Relaxed crystal structures

B9C2N9 (R3m), relaxed in HSE06:
{"group": "R3m", "cell": {"a": 2.539, "c": 62.353}, "sites": [["B", "3a", 0, 0, 0], ["C", "3a", 0, 0, 0.0264], ["B", "3a", 0, 0, 0.1004], ["N", "3a", 0, 0, 0.1253], ["B", "3a", 0, 0, 0.2003], ["N", "3a", 0, 0, 0.2251], ["B", "3a", 0, 0, 0.3001], ["N", "3a", 0, 0, 0.3249], ["B", "3a", 0, 0, 0.4005], ["N", "3a", 0, 0, 0.4253], ["B", "3a", 0, 0, 0.5003], ["N", "3a", 0, 0, 0.5251], ["B", "3a", 0, 0, 0.6001], ["N", "3a", 0, 0, 0.625], ["C", "3a", 0, 0, 0.7008], ["N", "3a", 0, 0, 0.7255], ["B", "3a", 0, 0, 0.8004], ["N", "3a", 0, 0, 0.8252], ["B", "3a", 0, 0, 0.9002], ["N", "3a", 0, 0, 0.925]]}

B19C2N19 (R3m), no spin, relaxed in HSE06:
{"group": "R3m", "cell": {"a": 2.541, "c": 124.641}, "sites": [["B", "3a", 0, 0, 0], ["C", "3a", 0, 0, 0.0132], ["B", "3a", 0, 0, 0.0502], ["N", "3a", 0, 0, 0.0627], ["B", "3a", 0, 0, 0.1002], ["N", "3a", 0, 0, 0.1127], ["B", "3a", 0, 0, 0.1502], ["N", "3a", 0, 0, 0.1626], ["B", "3a", 0, 0, 0.2002], ["N", "3a", 0, 0, 0.2126], ["B", "3a", 0, 0, 0.2501], ["N", "3a", 0, 0, 0.2626], ["B", "3a", 0, 0, 0.3001], ["N", "3a", 0, 0, 0.3125], ["C", "3a", 0, 0, 0.3504], ["N", "3a", 0, 0, 0.3628], ["B", "3a", 0, 0, 0.4002], ["N", "3a", 0, 0, 0.4127], ["B", "3a", 0, 0, 0.4502], ["N", "3a", 0, 0, 0.4627], ["B", "3a", 0, 0, 0.5002], ["N", "3a", 0, 0, 0.5126], ["B", "3a", 0, 0, 0.5501], ["N", "3a", 0, 0, 0.5626], ["B", "3a", 0, 0, 0.6001], ["N", "3a", 0, 0, 0.6126], ["B", "3a", 0, 0, 0.65], ["N", "3a", 0, 0, 0.6625], ["B", "3a", 0, 0, 0.7003], ["N", "3a", 0, 0, 0.7127], ["B", "3a", 0, 0, 0.7502], ["N", "3a", 0, 0, 0.7627], ["B", "3a", 0, 0, 0.8002], ["N", "3a", 0, 0, 0.8127], ["B", "3a", 0, 0, 0.8502], ["N", "3a", 0, 0, 0.8626], ["B", "3a", 0, 0, 0.9001], ["N", "3a", 0, 0, 0.9126], ["B", "3a", 0, 0, 0.9501], ["N", "3a", 0, 0, 0.9625]]}

Be7C2N2 (P-4m2), relaxed in HSE06:
{"group": "P-4m2", "cell": {"a": 2.971, "c": 8.386}, "sites": [["Be", "1a", 0, 0, 0], ["Be", "2e", 0, 0, 0.2517], ["Be", "2f", 0.5, 0.5, 0.2324], ["Be", "1c", 0.5, 0.5, 0.5], ["Be", "1d", 0, 0, 0.5], ["N", "2g", 0, 0.5, 0.1319], ["C", "2g", 0, 0.5, 0.6288]]}
